Relaxed point defects in KBiPb2Se2S2 (R-3m)

Each is one defect in a periodic cell, named by the atoms that it adds and removes. Nearby atoms may have rearranged, and its site needn't be the most stable one. Unless it was free, the lattice is the bulk crystal's, which may come from another functional.

One Pb vacancy (Bi8K8Pb15S16Se16), relaxed in r2SCAN+rVV10:
63
Lattice="-2.0992 10.9076 0 6.2975 25.4512 0 8.3967 -26.6631 -14.8545" pbc="T T T"
K 10.505 -15.678 -14.816
K 10.436 -1.182 -14.848
K 12.59 2.42 -14.838
K 8.394 -12.308 -14.635
S 8.383 -16.982 -12.795
S 8.397 -9.734 -12.76
S 10.501 -6.088 -12.793
S 10.463 1.215 -12.822
S 12.614 4.838 -12.84
S 10.474 8.452 -12.795
S 6.245 -13.383 -12.745
S 8.412 -2.446 -12.69
Pb 6.288 -18.2 -11.383
Pb 10.502 3.628 -11.365
Pb 6.276 -10.929 -11.322
Pb 8.401 -7.297 -11.342
Pb 6.282 -3.681 -11.296
Pb 8.4 0.009 -11.293
Pb 8.42 7.226 -11.301
Pb 10.435 10.887 -11.316
Se 6.342 -8.502 -9.086
Se 4.157 -4.904 -9.085
Se 6.293 -1.214 -9.101
Se 8.395 2.414 -9.097
Se 10.487 6.045 -9.102
Se 6.261 6.052 -9.082
Se 8.389 9.665 -9.074
Se 10.497 13.292 -9.124
Bi 6.26 1.235 -7.479
Bi 4.16 -9.682 -7.399
Bi 4.178 -2.402 -7.426
Bi 8.407 4.797 -7.414
Bi 4.208 4.876 -7.368
Bi 6.243 8.431 -7.355
Bi 8.466 12.07 -7.388
Bi 8.408 19.403 -7.438
Se 2.129 -3.666 -5.763
Se 4.195 -0.007 -5.753
Se 2.083 3.581 -5.77
Se 6.296 3.613 -5.743
Se 4.16 7.266 -5.731
Se 8.401 14.577 -5.733
Se 6.186 18.103 -5.656
Se 6.418 10.867 -5.632
Pb 6.216 20.732 -3.658
Pb 4.246 17.077 -3.615
Pb 2.189 -1.3 -3.495
Pb 4.087 2.451 -3.534
Pb 4.076 9.735 -3.466
Pb 6.272 13.423 -3.491
Pb 6.503 28.01 -3.502
S 1.257 4.948 -2.292
S 3.363 4.846 -2.181
S 2.078 1.162 -2.106
S 4.171 12.24 -2.066
S 4.247 19.412 -2.134
S 6.269 22.993 -2.085
S 4.169 26.766 -2.079
S 2.113 8.711 -1.982
K 0.118 7.227 -0.106
K 2.007 18.156 -0.098
K 4.162 21.805 -0.031
K 6.259 25.416 -0.027
